Relaxed surfaces of LaCuSb2 (P4/nmm)

Miller indices refer to the conventional cell with roughly a = 4.4 Å, c = 10.4 Å. A slab's termination, or an adsorbate's site, needn't be the most stable one. Unless it was free, the lattice is the bulk crystal's, which may come from another functional.

A (102) slab with CH3 added as an adsorbate (CCu12H3La12Sb24), relaxed in RPBE with the first 26 atoms held:
52
Lattice="8.8991 0 0 0 13.7511 0 0 0 24.1383" pbc="T T F"
Sb 1.112 4.557 6.632
Sb 5.562 4.557 6.632
La 1.112 1.285 6.867
La 5.562 1.285 6.867
Cu 1.112 11.465 6.942
Cu 5.562 11.465 6.942
Sb 1.112 8.904 7.213
Sb 5.562 8.904 7.213
Sb 3.337 12.801 7.259
Sb 7.787 12.801 7.259
Cu 3.337 10.162 8.06
Cu 7.787 10.162 8.06
Sb 3.337 3.446 8.276
Sb 7.787 3.446 8.276
La 3.337 6.802 8.4
La 7.787 6.802 8.4
Cu 1.112 8.68 9.92
Cu 5.562 8.68 9.92
La 1.112 12.092 9.878
La 5.562 12.092 9.878
Sb 1.112 1.816 10.09
Sb 5.562 1.816 10.09
Sb 1.112 6.086 10.769
Sb 5.562 6.086 10.769
Sb 3.337 9.898 10.869
Sb 7.787 9.898 10.869
Sb 3.325 0.471 11.58
Sb 7.795 0.473 11.581
Cu 3.338 7.296 11.711
Cu 7.785 7.296 11.712
La 3.357 3.885 11.776
La 7.77 3.884 11.778
La 1.113 9.15 13.216
La 5.561 9.183 13.223
Sb 1.111 12.49 13.328
Sb 5.556 12.555 13.42
Cu 1.112 5.884 13.55
Cu 5.565 5.741 13.711
Sb 1.119 3.282 14.188
Sb 5.568 3.06 14.391
Sb 3.352 7.061 14.418
Sb 7.774 7.066 14.42
Cu 3.392 4.489 14.718
Cu 7.744 4.493 14.715
La 3.107 0.942 14.973
La 8.041 0.934 14.996
Sb 3.326 11.368 14.97
Sb 7.783 11.354 14.955
C 1.055 0.685 16.856
H 0.512 13.505 17.125
H 0.511 1.54 17.314
H 1.973 0.617 17.481

A (102) slab with CH3 added as an adsorbate (CCu12H3La12Sb24), relaxed in RPBE with the first 26 atoms held:
52
Lattice="8.8991 0 0 0 13.7511 0 0 0 24.1383" pbc="T T F"
Sb 1.112 4.557 6.632
Sb 5.562 4.557 6.632
La 1.112 1.285 6.867
La 5.562 1.285 6.867
Cu 1.112 11.465 6.942
Cu 5.562 11.465 6.942
Sb 1.112 8.904 7.213
Sb 5.562 8.904 7.213
Sb 3.337 12.801 7.259
Sb 7.787 12.801 7.259
Cu 3.337 10.162 8.06
Cu 7.787 10.162 8.06
Sb 3.337 3.446 8.276
Sb 7.787 3.446 8.276
La 3.337 6.802 8.4
La 7.787 6.802 8.4
Cu 1.112 8.68 9.92
Cu 5.562 8.68 9.92
La 1.112 12.092 9.878
La 5.562 12.092 9.878
Sb 1.112 1.816 10.09
Sb 5.562 1.816 10.09
Sb 1.112 6.086 10.769
Sb 5.562 6.086 10.769
Sb 3.337 9.898 10.869
Sb 7.787 9.898 10.869
Sb 3.337 0.502 11.564
Sb 7.787 0.453 11.555
Cu 3.337 7.297 11.724
Cu 7.787 7.296 11.723
La 3.337 3.874 11.789
La 7.787 3.89 11.781
La 1.114 9.191 13.224
La 5.56 9.191 13.224
Sb 1.127 12.553 13.407
Sb 5.547 12.553 13.407
Cu 1.112 5.84 13.598
Cu 5.563 5.84 13.598
Sb 1.107 3.196 14.32
Sb 5.567 3.196 14.32
Sb 3.337 7.097 14.431
Sb 7.787 7.09 14.432
Cu 3.337 4.538 14.692
Cu 7.787 4.528 14.726
La 7.787 1 14.813
Sb 3.337 11.34 14.976
Sb 7.787 11.443 15.002
La 3.337 0.953 15.213
C 3.337 0.994 17.692
H 2.453 1.537 18.078
H 4.222 1.537 18.078
H 3.337 13.745 18.16
